Relaxed structures from a DFT study of P on Sb's site at the coherent twin boundary on (111) in GaSb (F-43m)

They can include metastable forms and reference structures, such as a clean host or a free molecule. Learned potentials proposed many of the starting structures, and made any amorphous part.

A guest at one site (Ga120PSb119), relaxed in r2SCAN:
240
Lattice="13.009 -7.5107 0 0 15.0215 0 0 0 35.4334" pbc="T T T"
Ga 10.851 -3.76 0.01
Ga 0.003 0.001 -0.004
Ga 4.335 0.001 -0.003
Ga 6.497 3.75 0.01
Ga 2.169 11.276 0.01
Sb 6.508 -3.757 2.646
Sb 8.676 -0.002 2.646
Sb 10.838 3.754 2.646
Sb 0.001 7.514 2.646
Sb 4.336 7.514 2.646
Sb 8.67 7.509 2.646
Sb 10.858 -3.765 2.671
Sb 0.001 0 2.654
Sb 4.336 0 2.654
Sb 6.488 3.746 2.672
Sb 2.169 3.754 2.654
Sb 2.169 11.285 2.671
Ga 8.677 -5.01 3.533
Ga 6.508 -1.253 3.528
Ga 10.846 -1.253 3.533
Ga 8.671 2.501 3.533
Ga 2.169 6.262 3.528
Ga 6.502 6.258 3.533
Ga 10.839 6.258 3.528
Ga 0 10.018 3.533
Ga 4.338 10.018 3.533
Ga 2.169 -1.226 3.57
Ga 0.023 2.491 3.57
Ga 4.315 2.491 3.57
Sb 6.506 -1.253 6.178
Sb 10.845 -1.252 6.185
Sb 2.168 -1.219 6.238
Sb 0.029 2.487 6.238
Sb 4.308 2.487 6.238
Sb 8.671 2.5 6.185
Sb 13.008 2.507 6.185
Sb 2.168 6.261 6.178
Sb 6.501 6.259 6.185
Sb 10.84 6.258 6.178
Sb 4.338 10.017 6.185
Sb 8.675 10.011 6.185
Ga 4.339 -2.5 7.071
Ga 8.675 -2.504 7.066
Ga 6.503 1.248 7.072
Ga 10.842 1.252 7.073
Ga 0.005 5.008 7.071
Ga 4.333 5.008 7.072
Ga 8.672 5.006 7.066
Ga 13.008 5.011 7.072
Ga 2.169 8.765 7.066
Ga 6.506 8.763 7.073
Ga 10.844 8.759 7.072
Ga 2.169 1.252 7.289
Sb 10.902 -6.266 9.739
Sb 8.68 -2.508 9.737
Sb 4.311 -2.448 9.738
Sb 6.443 1.245 9.739
P 2.168 1.252 9.744
Sb 10.84 1.252 9.743
Sb 0.035 4.958 9.738
Sb 4.3 4.957 9.739
Sb 8.665 5.002 9.737
Sb 2.168 8.771 9.737
Sb 6.504 8.762 9.743
Sb 0.024 12.574 9.739
Ga 8.707 -5.018 10.621
Ga 6.508 -1.255 10.623
Ga 10.866 -1.277 10.621
Ga 2.167 -1.048 10.554
Ga 0.176 2.401 10.555
Ga 4.159 2.401 10.554
Ga 8.637 2.493 10.621
Ga 6.477 6.233 10.621
Ga 2.167 6.264 10.623
Ga 10.835 6.255 10.623
Ga 0.007 10.049 10.621
Ga 4.327 10.049 10.621
Sb 2.168 -1.213 13.225
Sb 0.033 2.485 13.226
Sb 4.303 2.485 13.225
Sb 6.502 -1.25 13.274
Sb 10.847 -1.253 13.271
Sb 8.668 2.499 13.271
Sb 13.008 2.509 13.271
Sb 2.168 6.256 13.274
Sb 6.499 6.257 13.271
Sb 10.844 6.261 13.274
Sb 4.338 10.02 13.271
Sb 8.677 10.01 13.271
Ga 10.863 -3.769 14.119
Ga 6.481 3.742 14.119
Ga 2.168 11.293 14.119
Ga 6.508 -3.754 14.155
Ga 0.005 0.003 14.159
Ga 4.33 0.003 14.159
Ga 8.672 -0.005 14.155
Ga 2.168 3.749 14.159
Ga 10.836 3.757 14.155
Ga 0.003 7.513 14.155
Ga 4.332 7.513 14.155
Ga 8.672 7.506 14.155
Sb 6.507 -3.756 16.81
Sb 10.854 -3.763 16.785
Sb 0 0 16.812
Sb 4.335 0 16.812
Sb 8.675 -0.002 16.81
Sb 6.491 3.747 16.785
Sb 2.168 3.754 16.812
Sb 10.838 3.754 16.81
Sb 0.001 7.513 16.81
Sb 4.335 7.513 16.81
Sb 8.67 7.509 16.81
Sb 2.168 11.282 16.785
Ga 10.84 -6.26 17.692
Ga 4.336 -2.504 17.692
Ga 8.684 -2.511 17.682
Ga 2.167 1.251 17.699
Ga 6.504 1.251 17.692
Ga 10.84 1.251 17.696
Ga 0 5.007 17.692
Ga 4.335 5.007 17.692
Ga 8.66 5 17.682
Ga 2.167 8.775 17.682
Ga 6.504 8.762 17.696
Ga -0.001 12.518 17.692
Sb 10.84 -6.258 20.349
Sb 4.336 -2.504 20.349
Sb 8.678 -2.507 20.342
Sb 6.505 1.252 20.349
Sb -0.001 5.007 20.349
Sb 4.337 5.007 20.349
Sb 8.667 5.004 20.342
Sb 2.168 8.769 20.342
Sb 0 12.517 20.349
Sb 2.168 1.251 20.354
Sb 10.841 1.252 20.352
Sb 6.504 8.762 20.352
Ga 8.672 -5.008 21.236
Ga 2.167 -1.253 21.237
Ga 6.507 -1.254 21.229
Ga 10.84 -1.253 21.237
Ga -0.001 2.503 21.237
Ga 4.336 2.503 21.237
Ga 8.671 2.503 21.237
Ga 2.167 6.262 21.229
Ga 6.503 6.258 21.237
Ga 10.837 6.256 21.229
Ga -0.001 10.014 21.236
Ga 4.335 10.014 21.237
Sb 8.673 -5.007 23.891
Sb 2.168 -1.252 23.892
Sb 6.506 -1.253 23.886
Sb 10.841 -1.252 23.891
Sb 0 2.503 23.892
Sb 4.336 2.503 23.892
Sb 8.672 2.503 23.891
Sb 2.168 6.26 23.886
Sb 6.504 6.259 23.891
Sb 10.839 6.258 23.886
Sb 0 10.014 23.891
Sb 4.336 10.014 23.891
Ga 6.504 -3.755 24.781
Ga 10.84 -3.756 24.782
Ga 4.337 -0.002 24.78
Ga 8.671 -0.001 24.781
Ga 2.167 3.757 24.78
Ga 6.504 3.755 24.782
Ga 10.84 3.755 24.781
Ga 0 7.51 24.781
Ga 4.335 7.51 24.781
Ga 8.672 7.51 24.781
Ga 13.006 7.509 24.78
Ga 2.167 11.265 24.782
Sb 6.505 -3.755 27.456
Sb 10.842 -3.755 27.456
Sb -0.001 -0.001 27.455
Sb 4.339 -0.001 27.455
Sb 8.673 0 27.456
Sb 2.169 3.757 27.455
Sb 6.505 3.755 27.456
Sb 10.841 3.756 27.456
Sb 0.001 7.511 27.456
Sb 4.337 7.511 27.456
Sb 8.674 7.51 27.456
Sb 2.169 11.266 27.456
Ga 8.674 -5.007 28.346
Ga 2.169 -1.251 28.345
Ga 6.507 -1.252 28.349
Ga 10.842 -1.252 28.346
Ga 0.002 2.504 28.345
Ga 4.337 2.504 28.345
Ga 8.674 2.504 28.346
Ga 2.17 6.26 28.349
Ga 6.506 6.259 28.346
Ga 10.841 6.259 28.349
Ga 0.001 10.015 28.346
Ga 4.338 10.015 28.346
Sb 8.674 -5.008 30.999
Sb 2.168 -1.252 30.998
Sb 6.507 -1.253 31.004
Sb 10.842 -1.253 30.999
Sb 0 2.503 30.998
Sb 4.336 2.503 30.998
Sb 8.672 2.503 30.999
Sb 2.168 6.261 31.004
Sb 6.504 6.258 30.999
Sb 10.839 6.257 31.004
Sb 0 10.015 30.999
Sb 4.337 10.015 30.999
Ga 10.842 -6.259 31.887
Ga 4.336 -2.503 31.887
Ga 8.677 -2.506 31.89
Ga 2.169 1.252 31.884
Ga 6.504 1.252 31.887
Ga 10.842 1.252 31.883
Ga 0.001 5.006 31.887
Ga 4.337 5.006 31.887
Ga 8.669 5.005 31.89
Ga 2.169 8.767 31.89
Ga 6.505 8.762 31.883
Ga 0.001 12.518 31.887
Sb 10.842 -6.26 34.544
Sb 4.337 -2.503 34.544
Sb 8.681 -2.508 34.548
Sb 2.169 1.252 34.54
Sb 6.504 1.251 34.544
Sb 10.841 1.252 34.538
Sb 0.002 5.006 34.544
Sb 4.336 5.006 34.544
Sb 8.665 5.003 34.548
Sb 2.169 8.771 34.548
Sb 6.505 8.762 34.538
Sb 0 12.519 34.544
Ga 6.507 -3.756 35.425
Ga 8.675 -0.001 35.425
Ga 2.169 3.753 35.43
Ga 10.84 3.755 35.425
Ga 0.001 7.513 35.425
Ga 4.337 7.513 35.425
Ga 8.672 7.51 35.425

A guest at one site (Ga120PSb119), relaxed in r2SCAN:
240
Lattice="13.009 -7.5107 0 0 15.0215 0 0 0 35.4334" pbc="T T T"
Ga 4.337 0.027 0.029
Ga 2.192 3.743 0.029
Ga 6.482 3.743 0.029
Sb 6.506 -3.756 2.648
Sb 10.84 -3.756 2.647
Sb 0.006 0.004 2.645
Sb 8.667 0.004 2.645
Sb 10.842 3.755 2.647
Sb 0 7.512 2.648
Sb 4.337 7.505 2.645
Sb 8.673 7.512 2.648
Sb 2.168 11.266 2.647
Sb 4.337 0.037 2.698
Sb 2.2 3.737 2.698
Sb 6.473 3.737 2.698
Ga 8.674 -5.007 3.535
Ga 2.175 -1.252 3.529
Ga 6.499 -1.252 3.529
Ga 10.837 -1.249 3.521
Ga 0.003 2.51 3.529
Ga 8.671 2.51 3.529
Ga 2.165 6.255 3.529
Ga 6.509 6.255 3.529
Ga 10.846 6.262 3.521
Ga 0.001 10.015 3.534
Ga 4.337 10.01 3.521
Ga 4.337 2.504 3.748
Sb 8.673 -5.007 6.186
Sb 2.201 -1.201 6.176
Sb 6.473 -1.201 6.176
Sb 10.834 -1.248 6.172
Sb 0.061 2.506 6.176
P 4.337 2.504 6.182
Sb 8.613 2.506 6.176
Sb 2.196 6.206 6.176
Sb 6.477 6.206 6.176
Sb 10.848 6.263 6.172
Sb 0 10.015 6.186
Sb 4.336 10.006 6.172
Ga 2.345 1.354 6.994
Ga 6.329 1.354 6.994
Ga 4.337 4.805 6.994
Ga 10.877 -6.251 7.063
Ga 8.651 -2.477 7.063
Ga 13.006 -2.501 7.053
Ga 10.807 1.259 7.063
Ga 8.678 5.01 7.053
Ga 2.18 8.73 7.063
Ga 6.494 8.729 7.063
Ga 0.024 12.545 7.063
Ga 4.338 12.514 7.053
Sb 10.848 -6.256 9.733
Sb 8.666 -2.499 9.733
Sb 13.003 -2.501 9.725
Sb 2.203 1.272 9.687
Sb 6.469 1.272 9.688
Sb 10.833 1.254 9.733
Sb 4.336 4.966 9.687
Sb 8.678 5.01 9.724
Sb 2.169 8.754 9.733
Sb 6.503 8.754 9.733
Sb 0.006 12.523 9.733
Sb 4.336 12.511 9.724
Ga 8.672 -5.008 10.615
Ga 10.836 -1.25 10.62
Ga 2.176 -1.235 10.597
Ga 6.495 -1.235 10.597
Ga 0.018 2.502 10.597
Ga 8.652 2.502 10.597
Ga 2.178 6.242 10.597
Ga 6.493 6.242 10.597
Ga 10.843 6.26 10.62
Ga -0.001 10.014 10.615
Ga 4.336 10.01 10.62
Ga 4.335 2.503 10.659
Sb 8.673 -5.007 13.268
Sb 10.841 -1.252 13.27
Sb 2.17 -1.242 13.256
Sb 6.503 -1.242 13.256
Sb 0.009 2.501 13.256
Sb 4.336 2.504 13.299
Sb 8.664 2.501 13.256
Sb 2.175 6.253 13.256
Sb 6.498 6.253 13.256
Sb 10.841 6.259 13.27
Sb 0 10.014 13.268
Sb 4.337 10.014 13.27
Ga 10.847 -3.759 14.146
Ga 6.504 -3.748 14.146
Ga 10.834 3.751 14.146
Ga 0.006 7.507 14.146
Ga 8.666 7.507 14.146
Ga 2.168 11.273 14.146
Ga 0.002 0.001 14.152
Ga 4.336 -0.004 14.162
Ga 8.67 0.001 14.152
Ga 2.164 3.757 14.162
Ga 6.508 3.757 14.162
Ga 4.336 7.508 14.152
Sb 6.504 -3.752 16.805
Sb 10.844 -3.757 16.805
Sb 0.001 0 16.808
Sb 4.336 -0.002 16.816
Sb 8.672 0 16.808
Sb 2.166 3.757 16.816
Sb 6.507 3.757 16.816
Sb 10.838 3.754 16.805
Sb 0.003 7.509 16.805
Sb 4.336 7.51 16.808
Sb 8.67 7.509 16.805
Sb 2.168 11.269 16.805
Ga 8.674 -2.505 17.692
Ga 13.007 -2.503 17.7
Ga 2.167 1.251 17.698
Ga 6.504 1.251 17.698
Ga 10.842 1.251 17.692
Ga 4.336 5.008 17.698
Ga 8.674 5.008 17.7
Ga 13.007 5.006 17.692
Ga 2.168 8.764 17.692
Ga 6.504 8.764 17.692
Ga 10.839 8.761 17.692
Ga 4.336 12.516 17.7
Sb 10.84 -6.259 20.35
Sb 4.336 -2.505 20.356
Sb 8.673 -2.504 20.35
Sb 13.008 -2.503 20.356
Sb 2.168 1.252 20.355
Sb 6.505 1.252 20.355
Sb 10.842 1.251 20.35
Sb 4.336 5.008 20.355
Sb 8.674 5.008 20.356
Sb 2.168 8.764 20.35
Sb 6.504 8.763 20.35
Sb -0.001 12.517 20.35
Ga 8.672 -5.007 21.239
Ga 13.007 -5.008 21.239
Ga 6.505 -1.253 21.239
Ga 10.839 -1.251 21.24
Ga 4.336 2.503 21.24
Ga 8.673 2.502 21.239
Ga 2.167 6.26 21.239
Ga 6.504 6.26 21.239
Ga 10.841 6.259 21.24
Ga -0.001 10.014 21.239
Ga 4.336 10.012 21.24
Ga 2.166 13.769 21.239
Sb 8.673 -5.007 23.894
Sb 2.167 -1.252 23.895
Sb 6.506 -1.252 23.895
Sb 10.84 -1.251 23.895
Sb -0.001 2.503 23.895
Sb 4.336 2.504 23.895
Sb 8.673 2.503 23.895
Sb 2.169 6.26 23.895
Sb 6.504 6.26 23.895
Sb 10.842 6.259 23.895
Sb 0 10.014 23.894
Sb 4.336 10.014 23.895
Ga 6.504 -3.756 24.785
Ga 10.84 -3.755 24.785
Ga -0.001 -0.001 24.79
Ga 4.336 -0.001 24.784
Ga 8.673 -0.001 24.79
Ga 2.167 3.756 24.784
Ga 6.505 3.756 24.784
Ga 10.84 3.755 24.785
Ga -0.001 7.51 24.785
Ga 4.336 7.511 24.79
Ga 8.672 7.51 24.785
Ga 2.168 11.266 24.785
Sb 6.505 -3.754 27.46
Sb 10.842 -3.755 27.46
Sb 4.337 0 27.458
Sb 8.675 -0.001 27.465
Sb 2.168 3.756 27.458
Sb 6.505 3.756 27.458
Sb 10.841 3.755 27.46
Sb 0.001 7.511 27.46
Sb 4.337 7.514 27.465
Sb 8.673 7.511 27.46
Sb 13.007 7.51 27.465
Sb 2.169 11.267 27.46
Ga 8.674 -5.006 28.349
Ga 4.337 2.504 28.346
Ga 0.001 10.015 28.349
Ga 2.17 -1.251 28.351
Ga 6.505 -1.251 28.351
Ga 10.846 -1.253 28.355
Ga 0.002 2.505 28.351
Ga 8.673 2.505 28.351
Ga 2.169 6.259 28.351
Ga 6.506 6.259 28.351
Ga 10.838 6.258 28.355
Ga 4.338 10.02 28.355
Sb 8.673 -5.007 31.001
Sb 2.168 -1.251 31.005
Sb 6.504 -1.251 31.005
Sb 10.848 -1.256 31.01
Sb 0.001 2.503 31.005
Sb 4.336 2.504 31
Sb 8.672 2.503 31.005
Sb 2.169 6.259 31.005
Sb 6.504 6.259 31.005
Sb 10.833 6.255 31.01
Sb 0 10.014 31.001
Sb 4.336 10.023 31.01
Ga 10.84 -6.26 31.887
Ga 4.337 -2.493 31.905
Ga 8.675 -2.503 31.887
Ga 2.17 1.253 31.889
Ga 6.503 1.253 31.888
Ga 10.842 1.251 31.886
Ga 0.009 5.003 31.905
Ga 4.337 5.005 31.889
Ga 8.665 5.003 31.905
Ga 2.169 8.764 31.887
Ga 6.504 8.764 31.887
Ga -0.001 12.518 31.887
Sb 8.675 -2.503 34.541
Sb 10.842 1.25 34.541
Sb 2.169 1.253 34.546
Sb 6.504 1.253 34.546
Sb 4.336 5.006 34.546
Sb 13.007 5.007 34.541
Sb 2.169 8.765 34.541
Sb 6.503 8.765 34.541
Sb 10.84 8.761 34.541
Sb 4.337 -2.485 34.566
Sb 0.016 4.998 34.567
Sb 8.657 4.998 34.566
Ga 6.506 -3.752 35.428
Ga 10.843 -3.757 35.427
Ga 0 0 35.426
Ga 8.674 0 35.426
Ga 10.84 3.754 35.427
Ga 0.003 7.511 35.428
Ga 4.337 7.512 35.426
Ga 8.671 7.511 35.427
Ga 2.168 11.269 35.427

A guest at one site (Ga120PSb119), relaxed in r2SCAN:
240
Lattice="13.009 -7.5107 0 0 15.0215 0 0 0 35.4334" pbc="T T T"
Sb 0 0 2.649
Sb 4.337 -0.001 2.647
Sb 8.673 0 2.649
Sb 2.168 3.756 2.647
Sb 6.506 3.756 2.647
Sb 4.337 7.511 2.649
Sb 6.505 -3.75 2.652
Sb 10.846 -3.758 2.652
Sb 10.837 3.753 2.652
Sb 0.005 7.508 2.652
Sb 8.669 7.508 2.652
Sb 2.168 11.271 2.652
Ga 8.674 -5.007 3.531
Ga 10.843 -1.252 3.532
Ga 2.168 -1.245 3.543
Ga 6.506 -1.245 3.543
Ga 0.006 2.5 3.543
Ga 4.337 2.504 3.524
Ga 8.668 2.5 3.543
Ga 2.175 6.257 3.543
Ga 6.5 6.257 3.543
Ga 10.841 6.258 3.532
Ga 0.001 10.015 3.531
Ga 4.337 10.016 3.532
Sb 8.673 -5.007 6.185
Sb 10.841 -1.252 6.185
Sb 2.17 -1.241 6.201
Sb 6.503 -1.241 6.201
Sb 0.011 2.499 6.201
Sb 4.337 2.503 6.179
Sb 8.662 2.499 6.201
Sb 2.177 6.252 6.201
Sb 6.496 6.252 6.201
Sb 10.84 6.258 6.185
Sb 0 10.014 6.185
Sb 4.337 10.014 6.185
Ga 10.843 -6.258 7.074
Ga 4.337 -2.504 7.077
Ga 8.672 -2.502 7.074
Ga 2.189 1.263 7.11
Ga 6.486 1.263 7.11
Ga 10.84 1.252 7.074
Ga 0.001 5.007 7.077
Ga 4.337 4.985 7.11
Ga 8.674 5.007 7.077
Ga 2.169 8.761 7.074
Ga 6.505 8.761 7.074
Ga 0.002 12.519 7.074
Sb 4.336 -2.498 9.747
Sb 8.674 -2.504 9.745
Sb 10.841 1.249 9.745
Sb 0.005 5.004 9.747
Sb 8.668 5.004 9.747
Sb 13.007 5.007 9.745
Sb 2.169 8.763 9.745
Sb 6.503 8.763 9.745
Sb 10.84 8.76 9.745
Sb 2.198 1.269 9.796
Sb 6.474 1.269 9.796
Sb 4.336 4.971 9.796
Ga 10.844 -1.255 10.629
Ga 2.162 -1.249 10.632
Ga 6.508 -1.249 10.632
Ga 0 2.497 10.632
Ga 8.671 2.497 10.632
Ga 2.173 6.26 10.632
Ga 6.498 6.26 10.632
Ga 10.836 6.255 10.629
Ga -0.001 10.013 10.631
Ga 4.335 10.019 10.629
Ga 8.672 10.013 10.631
Ga 4.335 2.502 10.843
Sb 8.673 -5.008 13.282
Sb 10.847 -1.255 13.279
Sb 2.196 -1.199 13.278
Sb 6.478 -1.2 13.278
Sb 0.059 2.5 13.278
P 4.337 2.503 13.276
Sb 8.614 2.5 13.278
Sb 2.2 6.209 13.278
Sb 6.473 6.209 13.278
Sb 10.835 6.255 13.279
Sb 0 10.014 13.282
Sb 4.337 10.021 13.279
Ga 4.336 0.203 14.087
Ga 2.344 3.653 14.087
Ga 6.328 3.653 14.088
Ga 10.874 -3.765 14.158
Ga 6.496 -3.723 14.158
Ga 8.674 -0.002 14.155
Ga 10.807 3.746 14.158
Ga 0.024 7.487 14.158
Ga 4.336 7.512 14.155
Ga 8.648 7.486 14.158
Ga 13.007 7.509 14.155
Ga 2.176 11.298 14.158
Sb 6.506 -3.751 16.81
Sb 10.845 -3.76 16.81
Sb 0.003 0.002 16.811
Sb 4.337 0.039 16.762
Sb 8.67 0.002 16.811
Sb 2.202 3.735 16.762
Sb 6.471 3.736 16.762
Sb 10.838 3.751 16.81
Sb 0.006 7.509 16.81
Sb 4.337 7.507 16.811
Sb 8.667 7.509 16.81
Sb 2.167 11.271 16.81
Ga 4.336 -2.477 17.657
Ga 8.676 -2.502 17.694
Ga 10.84 1.246 17.694
Ga 2.173 1.254 17.697
Ga 6.499 1.254 17.697
Ga 0.023 4.993 17.657
Ga 4.336 5 17.697
Ga 8.649 4.993 17.657
Ga 13.005 5.009 17.694
Ga 2.172 8.764 17.694
Ga 6.5 8.764 17.694
Ga 10.841 8.757 17.694
Sb 4.337 -2.488 20.323
Sb 8.675 -2.505 20.349
Sb 10.843 1.249 20.349
Sb 0.014 4.999 20.323
Sb 8.659 4.999 20.323
Sb 13.007 5.006 20.349
Sb 2.169 8.764 20.349
Sb 6.504 8.764 20.349
Sb 10.839 8.76 20.349
Sb 2.169 1.252 20.351
Sb 6.504 1.252 20.351
Sb 4.337 5.006 20.35
Ga 8.672 -5.008 21.234
Ga 2.168 -1.252 21.231
Ga 6.504 -1.252 21.231
Ga 10.852 -1.259 21.221
Ga 0 2.503 21.231
Ga 4.336 2.503 21.237
Ga 8.672 2.503 21.231
Ga 2.168 6.258 21.231
Ga 6.504 6.258 21.231
Ga 10.829 6.251 21.221
Ga 0 10.013 21.234
Ga 4.336 10.027 21.221
Sb 8.673 -5.007 23.889
Sb 2.169 -1.253 23.886
Sb 6.504 -1.253 23.886
Sb 10.847 -1.255 23.879
Sb 0 2.504 23.886
Sb 4.337 2.503 23.891
Sb 8.673 2.504 23.886
Sb 2.168 6.258 23.886
Sb 6.506 6.258 23.886
Sb 10.836 6.255 23.879
Sb 0 10.014 23.889
Sb 4.337 10.02 23.879
Ga 6.504 -3.756 24.778
Ga 10.841 -3.756 24.778
Ga 4.336 -0.001 24.779
Ga 8.676 -0.003 24.77
Ga 2.167 3.755 24.779
Ga 6.504 3.755 24.779
Ga 10.84 3.755 24.778
Ga 0 7.51 24.778
Ga 4.336 7.514 24.77
Ga 8.672 7.51 24.778
Ga 13.005 7.508 24.77
Ga 2.168 11.266 24.778
Sb 0 -0.001 27.446
Sb 8.675 -0.001 27.446
Sb 4.337 7.512 27.446
Sb 6.505 -3.755 27.452
Sb 10.842 -3.755 27.452
Sb 4.337 -0.001 27.453
Sb 2.168 3.756 27.453
Sb 6.506 3.756 27.453
Sb 10.842 3.756 27.452
Sb 0.001 7.511 27.452
Sb 8.674 7.511 27.452
Sb 2.169 11.266 27.452
Ga 8.674 -5.007 28.342
Ga 2.168 -1.251 28.341
Ga 6.508 -1.251 28.341
Ga 10.842 -1.251 28.342
Ga 0.001 2.502 28.341
Ga 4.338 2.504 28.342
Ga 8.675 2.502 28.341
Ga 2.171 6.261 28.341
Ga 6.505 6.261 28.341
Ga 10.843 6.26 28.342
Ga 0.002 10.015 28.342
Ga 4.338 10.014 28.342
Sb 8.673 -5.007 30.996
Sb 2.167 -1.252 30.995
Sb 6.506 -1.252 30.995
Sb 10.841 -1.252 30.996
Sb 0 2.502 30.995
Sb 4.337 2.503 30.995
Sb 8.674 2.502 30.995
Sb 2.169 6.26 30.995
Sb 6.504 6.26 30.995
Sb 10.841 6.259 30.996
Sb 0 10.014 30.996
Sb 4.337 10.014 30.996
Ga 10.841 -6.259 31.883
Ga 4.337 -2.503 31.88
Ga 8.674 -2.504 31.883
Ga 2.169 1.252 31.881
Ga 6.505 1.252 31.881
Ga 10.842 1.251 31.883
Ga 0.001 5.007 31.88
Ga 4.337 5.007 31.881
Ga 8.673 5.007 31.88
Ga 2.169 8.763 31.883
Ga 6.505 8.763 31.883
Ga 0 12.517 31.883
Sb 4.337 -2.504 34.537
Sb 8.675 -2.504 34.541
Sb 2.169 1.252 34.538
Sb 6.505 1.252 34.538
Sb 10.843 1.25 34.541
Sb 0.001 5.007 34.537
Sb 4.337 5.007 34.538
Sb 8.673 5.007 34.537
Sb 2.169 8.764 34.541
Sb 6.505 8.764 34.541
Sb 10.84 8.761 34.541
Sb -0.001 12.517 34.541
Ga 6.505 -3.752 35.428
Ga 10.844 -3.757 35.428
Ga 0.001 0 35.425
Ga 4.337 -0.001 35.424
Ga 8.674 0 35.425
Ga 2.168 3.756 35.424
Ga 6.506 3.756 35.424
Ga 10.839 3.754 35.428
Ga 0.003 7.509 35.428
Ga 4.337 7.511 35.425
Ga 8.671 7.509 35.428
Ga 2.169 11.269 35.428
